Relaxed structures: Fm-3m TaN(100) on P4/nmm Ba2OTe(001)

5 cells of TaN(100) on 2 of Ba2OTe(001), with [031] along [110]; the film is strained by +2.8% and +2.8% in the plane and −0.9% along its normal. The learned potential PET-MAD placed the film on the substrate, for up to three pairs of terminations. DFT then relaxed up to 6 Å on each side of the interface, with the rest of the substrate held and the rest of the film rigid, and the same atoms of each slab alone.

The interface (16 Ba, 30 N, 8 O, 30 Ta and 8 Te atoms), relaxed in r2SCAN+rVV10:
92
Lattice="5.0417 5.0417 0 -5.0417 5.0417 0 0 0 44.8" pbc="T T F"
Ba 0.003 2.524 7.239
Ba 0.003 7.565 7.239
Te -2.519 5.045 7.561
Te 2.523 5.045 7.561
O 0.005 2.526 9.619
O 0.005 7.567 9.619
Ba 2.514 2.521 10.521
Ba -0.006 5.042 10.525
Ba 5.036 5.042 10.525
Ba 2.514 7.563 10.521
O -2.521 5.042 11.402
O 2.521 5.042 11.402
Te 0 2.521 13.486
Te 0 7.563 13.486
Ba -2.521 5.042 13.841
Ba 2.521 5.042 13.841
Ba 0 2.521 17.155
Ba 0 7.563 17.155
Te -2.521 5.042 17.509
Te 2.521 5.042 17.509
O 0 2.521 19.594
O 0 7.563 19.594
Ba -5.026 5.035 20.442
Ba 0.031 5.029 20.517
Ba 2.534 7.534 20.468
Ba -2.51 7.554 20.488
O 2.583 5.033 21.326
O -2.525 5.005 21.35
Te 0.124 2.569 23.516
Te -0.018 7.395 23.589
Ba -2.536 5 23.736
Ba 2.653 4.973 23.825
N -1.512 2.309 26.507
N -3.219 6.417 26.535
N 0.7 8.685 26.534
N -0.359 5.331 26.552
Ta 0.557 3.273 26.72
N 2.612 4.447 26.662
Ta -1.227 7.47 26.718
Ta -0.21 0.568 26.79
Ta 1.423 6.624 26.776
Ta -2.27 4.319 26.863
Ta 1.479 1.489 28.736
Ta -1.282 2.444 28.73
Ta 2.628 4.318 28.719
Ta -0.363 5.643 28.742
Ta 0.554 8.403 28.761
N 0.601 3.613 28.879
N -2.421 4.493 28.881
N 4.553 5.335 28.88
N 1.778 6.407 28.862
N -1.549 7.444 28.888
N -1.528 2.377 30.912
N -0.279 5.294 30.917
N -3.201 6.418 30.928
N 0.677 8.681 30.933
Ta 0.6 3.214 31.036
N 2.63 4.426 31.005
Ta 1.439 6.585 31.026
Ta -0.266 0.597 31.057
Ta -2.23 4.441 31.082
Ta -1.191 7.415 31.066
Ta -1.529 2.441 33.122
Ta 2.505 4.458 33.122
Ta -0.52 5.466 33.122
Ta -3.545 6.474 33.122
Ta 0.488 8.491 33.122
N 0.465 3.456 33.191
N -2.56 4.465 33.191
N 4.498 5.473 33.191
N 1.473 6.481 33.191
N -1.552 7.49 33.191
N -1.258 2.362 35.264
N 2.776 4.379 35.264
N -0.249 5.387 35.264
N -3.274 6.396 35.264
N 0.759 8.412 35.264
Ta -0.261 0.339 35.405
Ta 0.747 3.364 35.405
Ta -2.278 4.373 35.405
Ta 1.756 6.389 35.405
Ta -1.269 7.398 35.405
Ta -1.49 2.386 37.342
Ta 2.543 4.403 37.342
Ta -0.482 5.411 37.342
Ta -3.507 6.42 37.342
Ta 0.526 8.436 37.342
N 0.547 3.394 37.655
N -2.478 4.402 37.655
N 4.58 5.41 37.655
N 1.555 6.419 37.655
N -1.47 7.427 37.655

The strained slab of Fm-3m TaN(100) alone (30 N and 30 Ta atoms), relaxed in r2SCAN+rVV10:
60
Lattice="5.0417 5.0417 0 -5.0417 5.0417 0 0 0 25.6" pbc="T T F"
N -0.143 4.985 7.234
N -3.084 6.119 7.158
N 0.815 8.116 7.151
N -1.194 2.047 7.353
N 2.889 4.103 7.412
Ta -1.084 6.987 7.537
Ta -0.018 0.061 7.568
Ta 0.866 2.973 7.565
Ta -2.249 4.088 7.561
Ta 1.814 6.139 7.581
Ta -0.068 5.275 9.476
Ta -3.294 6.152 9.502
Ta 0.82 8.019 9.476
Ta -0.964 1.969 9.587
N -2.125 4.095 9.584
Ta 2.697 4.114 9.551
N 4.799 4.915 9.63
N -1.311 7.188 9.61
N 0.756 3.2 9.651
N 2.029 6.193 9.673
N 3.111 4.037 11.719
N -0.266 5.01 11.657
N -3.09 6.308 11.677
N 0.968 7.974 11.672
N -1.14 2.058 11.767
Ta 0.997 3.26 11.829
Ta -2.355 4.209 11.788
Ta -4.976 5.055 11.818
Ta 1.837 5.889 11.813
Ta -0.97 7.066 11.818
Ta -1.271 2.13 13.878
N 0.722 3.146 13.948
Ta 2.762 4.147 13.878
N -2.303 4.154 13.948
Ta -0.263 5.155 13.878
N 4.756 5.162 13.948
Ta -3.288 6.164 13.878
N 1.731 6.171 13.948
N -1.294 7.179 13.948
Ta 0.746 8.181 13.878
N -1 2.051 16.02
N 3.033 4.068 16.02
N 0.008 5.077 16.02
N -3.017 6.085 16.02
N 1.017 8.101 16.02
Ta -0.003 0.029 16.162
Ta 1.005 3.054 16.162
Ta -2.02 4.062 16.162
Ta 2.013 6.079 16.162
Ta -1.012 7.087 16.162
Ta -1.233 2.075 18.099
Ta 2.801 4.092 18.099
Ta -0.224 5.101 18.099
Ta -3.249 6.109 18.099
Ta 0.784 8.126 18.099
N 0.804 3.083 18.412
N -2.221 4.091 18.412
N 4.838 5.1 18.412
N 1.813 6.108 18.412
N -1.213 7.116 18.412
